Relaxed point defects in MoW4 (I4/mmm)

Each is one defect in a periodic cell, named by the atoms that it adds and removes. Nearby atoms may have rearranged, and its site needn't be the most stable one. Unless it was free, the lattice is the bulk crystal's, which may come from another functional.

Cu in place of one W atom (CuMo10W39), relaxed in r2SCAN:
50
Lattice="1.5823 -4.747 7.9163 -1.5823 4.747 7.9163 -9.494 -3.1647 0" pbc="T T T"
Mo -9.489 -3.162 0.014
W -4.742 -1.58 1.582
W -9.489 -3.162 3.201
W -6.326 -3.166 3.167
W -3.158 0.007 3.167
W -7.901 -4.753 4.748
W -7.901 -1.57 4.746
W -1.583 -1.589 4.747
W -1.584 1.593 4.748
W -4.742 -4.742 4.755
W -4.742 -1.58 4.757
W -4.742 1.583 4.755
Cu -9.489 -3.162 6.321
W -6.37 -3.163 6.34
W -3.171 -3.16 6.34
W 0.001 -3.117 6.34
W -9.486 -0.041 6.34
W -6.312 0.002 6.34
W -3.113 0.004 6.34
Mo -7.898 -4.753 7.928
Mo -1.574 -4.751 7.917
Mo -4.739 -4.742 7.917
Mo -7.901 -1.568 7.93
Mo -4.742 -1.58 7.916
Mo -1.583 -1.591 7.929
Mo -7.91 1.592 7.917
Mo -4.745 1.583 7.917
Mo -1.586 1.594 7.928
W -6.326 -6.327 9.493
W -9.489 -3.162 9.46
W -6.324 -3.165 9.497
W -3.158 -3.161 9.496
W 0.006 -3.163 9.492
W -9.489 0.004 9.492
W -6.327 0.002 9.496
W -3.16 0.005 9.496
W -3.159 3.168 9.493
W -7.908 -4.745 11.087
W -4.742 -4.743 11.082
W -7.906 -1.584 11.086
W -4.742 -1.58 11.079
W -1.578 -1.575 11.086
W -4.742 1.584 11.081
W -1.576 1.586 11.087
W -9.489 -3.162 12.663
W -6.328 -3.158 12.672
W -3.156 -0.001 12.672
W -7.911 -1.591 14.257
W -4.742 -1.58 14.255
W -1.573 -1.568 14.257

Cu in place of one Mo atom (CuMo9W40), relaxed in r2SCAN:
50
Lattice="1.5823 -4.747 7.9163 -1.5823 4.747 7.9163 -9.494 -3.1647 0" pbc="T T T"
Cu -9.489 -3.162 0.004
W -4.742 -1.58 1.578
W -9.49 -3.162 3.13
W -6.324 -3.166 3.166
W -3.159 -3.163 3.167
W -3.16 0.006 3.165
W -7.907 -4.744 4.758
W -4.743 -4.744 4.754
W -7.905 -1.583 4.757
W -4.742 -1.58 4.751
W -1.578 -1.576 4.757
W -4.742 1.584 4.753
W -1.577 1.585 4.758
W -6.319 -6.317 6.331
W -9.489 -3.162 6.329
W -6.327 -3.157 6.341
W -3.16 -3.163 6.341
W 0 -3.153 6.333
W -9.483 -0.005 6.332
W -6.324 0.004 6.341
W -3.157 -0.002 6.341
W -3.165 3.158 6.332
Mo -7.902 -4.786 7.918
Mo -4.727 -4.745 7.918
Mo -1.532 -4.741 7.918
Mo -7.911 -1.594 7.918
Mo -4.742 -1.58 7.918
Mo -1.573 -1.565 7.918
Mo -7.952 1.582 7.918
Mo -4.757 1.586 7.918
Mo -1.582 1.628 7.918
W -6.319 -6.317 9.505
W -9.489 -3.162 9.508
W -6.327 -3.156 9.495
W -3.161 -3.163 9.496
W -0.001 -3.153 9.503
W -9.483 -0.006 9.503
W -6.323 0.004 9.496
W -3.157 -0.003 9.495
W -3.165 3.158 9.504
W -7.907 -4.744 11.078
W -4.743 -4.744 11.083
W -7.906 -1.583 11.08
W -4.742 -1.58 11.085
W -1.578 -1.576 11.08
W -1.577 1.585 11.078
W -9.49 -3.162 12.707
W -6.325 -3.166 12.67
W -3.16 0.007 12.671
W -4.742 -1.58 14.258
